Relaxed structures: P42/mnm MoO2(100) on Fddd TiSi2(001)

3 cells of MoO2(100) on 2 of TiSi2(001), with [010] along [100]; the film is strained by +1.4% and −2.7% in the plane and +1.2% along its normal. The learned potential PET-MAD placed the film on the substrate, for up to three pairs of terminations. DFT then relaxed up to 6 Å on each side of the interface, with the rest of the substrate held and the rest of the film rigid, and the same atoms of each slab alone.

The interface (15 Mo, 30 O, 24 Si and 12 Ti atoms), relaxed in r2SCAN+rVV10:
81
Lattice="-2.399 4.1312 0 -7.1139 -4.1312 0 0 0 38.4" pbc="T T F"
Ti -4.761 -0.001 7.248
Ti -0.004 -0.001 7.248
Si -4.732 -2.644 7.27
Si -7.138 -1.49 7.272
Si -2.375 1.488 7.27
Si -4.78 2.642 7.272
Si -7.093 -2.755 9.379
Si -4.78 -1.38 9.378
Ti -7.136 0 9.351
Ti -2.379 -0.001 9.351
Si -4.736 1.376 9.379
Si -2.422 2.752 9.378
Ti -3.558 -2.066 11.486
Si -5.919 -0.661 11.484
Si -1.163 -0.661 11.484
Si -8.355 0.661 11.484
Si -3.598 0.661 11.484
Ti -1.2 2.065 11.486
Ti -5.936 -2.075 13.56
Si -8.296 -0.658 13.626
Si -3.545 -0.654 13.619
Si -5.982 0.664 13.613
Si -1.215 0.654 13.621
Ti -3.577 2.066 13.627
Si -7.167 -1.455 15.647
Si -4.747 -2.728 15.693
Ti -7.12 -4.106 15.816
Si -2.446 -1.414 15.775
Ti -4.787 -0.024 15.776
Si -2.343 1.4 15.806
Ti -7.053 -0.123 17.737
Ti -2.39 -0.004 17.947
Si -4.902 1.398 17.883
Si -2.566 2.695 17.871
Si -4.628 -1.441 17.963
Si -6.833 -3.291 18.513
O -6.221 -1.654 18.925
O -3.904 -0.551 19.289
O -1.216 1.061 19.276
Mo -8.103 -1.008 20.025
Mo -3.415 1.574 19.993
Mo -5.772 0.206 20.201
O -5.122 1.865 21.046
O -2.767 3.232 21.035
O -7.474 0.537 21.15
O -2.775 0.541 21.515
O -7.46 -2.251 21.605
O -5.114 -0.937 21.605
Mo -1.075 0.196 22.512
Mo -5.809 -2.516 22.601
Mo -3.291 -1.085 22.557
O -8.805 -0.019 23.588
O -6.414 1.382 23.569
O -4.039 2.714 23.614
O -6.382 -1.391 24.03
O -4.014 -0.015 24.012
O -1.656 1.357 24.009
Mo -8.126 -1.141 25.036
Mo -5.755 0.236 25.036
Mo -3.383 1.614 25.036
O -7.481 0.465 26.096
O -5.109 1.842 26.096
O -2.738 3.219 26.096
O -7.472 -2.281 26.505
O -5.101 -0.904 26.505
O -2.729 0.473 26.505
Mo -5.737 -2.534 27.483
Mo -3.366 -1.157 27.483
Mo -0.994 0.22 27.483
O -8.786 -0.016 28.606
O -6.415 1.361 28.606
O -4.043 2.738 28.606
O -6.361 -1.46 29.096
O -3.99 -0.082 29.096
O -1.619 1.295 29.096
Mo -8.133 -1.137 29.931
Mo -5.761 0.24 29.931
Mo -3.39 1.617 29.931
O -7.064 -0.254 31.243
O -4.693 1.123 31.243
O -2.321 2.5 31.243

The slab of Fddd TiSi2(001) alone (24 Si and 12 Ti atoms), relaxed in r2SCAN+rVV10:
36
Lattice="-2.399 4.1312 0 -7.1139 -4.1312 0 0 0 24" pbc="T T F"
Si -4.732 -2.644 6.741
Si -7.138 -1.49 6.743
Ti -4.761 -0.001 6.719
Ti -0.004 -0.001 6.719
Si -2.375 1.488 6.741
Si -4.78 2.642 6.743
Si -7.093 -2.755 8.85
Si -4.78 -1.38 8.849
Ti -7.136 0 8.822
Ti -2.379 -0.001 8.822
Si -4.736 1.376 8.85
Si -2.422 2.752 8.849
Ti -3.558 -2.066 10.957
Si -5.919 -0.661 10.955
Si -1.163 -0.661 10.955
Si -8.355 0.661 10.955
Si -3.598 0.661 10.955
Ti -1.2 2.065 10.957
Ti -5.936 -2.066 13.065
Si -8.302 -0.664 13.072
Si -3.546 -0.664 13.072
Si -5.969 0.663 13.072
Si -1.212 0.663 13.072
Ti -3.579 2.065 13.065
Si -7.157 -1.391 15.19
Si -2.401 -1.391 15.19
Ti -4.757 -0.001 15.231
Ti -0.001 -0.001 15.231
Si -7.114 1.39 15.19
Si -2.357 1.39 15.19
Si -7.087 -2.638 17.322
Si -4.785 -1.494 17.322
Ti -7.135 -0.001 17.323
Ti -2.378 -0.001 17.323
Si -4.73 1.493 17.322
Si -2.428 2.637 17.322

The strained slab of P42/mnm MoO2(100) alone (15 Mo and 30 O atoms), relaxed in r2SCAN+rVV10:
45
Lattice="-2.399 4.1312 0 -7.1139 -4.1312 0 0 0 25.6" pbc="T T F"
O -6.791 -0.77 6.644
O -4.42 0.606 6.642
O -2.05 1.984 6.644
Mo -8.193 -1.087 7.933
Mo -5.821 0.29 7.933
Mo -3.451 1.666 7.933
O -7.648 0.705 8.605
O -5.278 2.083 8.606
O -2.906 3.459 8.605
O -7.575 -2.149 9.279
O -5.203 -0.771 9.279
O -2.833 0.605 9.279
Mo -5.799 -2.474 10.341
Mo -3.428 -1.097 10.341
Mo -1.056 0.28 10.341
O -8.818 -0.012 11.305
O -6.447 1.365 11.305
O -4.075 2.742 11.305
O -6.433 -1.388 11.765
O -4.062 -0.011 11.766
O -1.69 1.366 11.766
Mo -8.172 -1.112 12.799
Mo -5.801 0.265 12.799
Mo -3.43 1.642 12.799
O -7.527 0.493 13.859
O -5.156 1.87 13.859
O -2.784 3.247 13.859
O -7.518 -2.253 14.268
O -5.147 -0.876 14.268
O -2.776 0.501 14.268
Mo -5.783 -2.506 15.246
Mo -3.412 -1.129 15.246
Mo -1.041 0.249 15.246
O -8.832 0.012 16.369
O -6.461 1.389 16.369
O -4.09 2.766 16.369
O -6.408 -1.431 16.859
O -4.037 -0.054 16.859
O -1.665 1.323 16.859
Mo -8.179 -1.108 17.694
Mo -5.808 0.269 17.694
Mo -3.437 1.646 17.694
O -7.111 -0.226 19.006
O -4.739 1.151 19.006
O -2.368 2.528 19.006
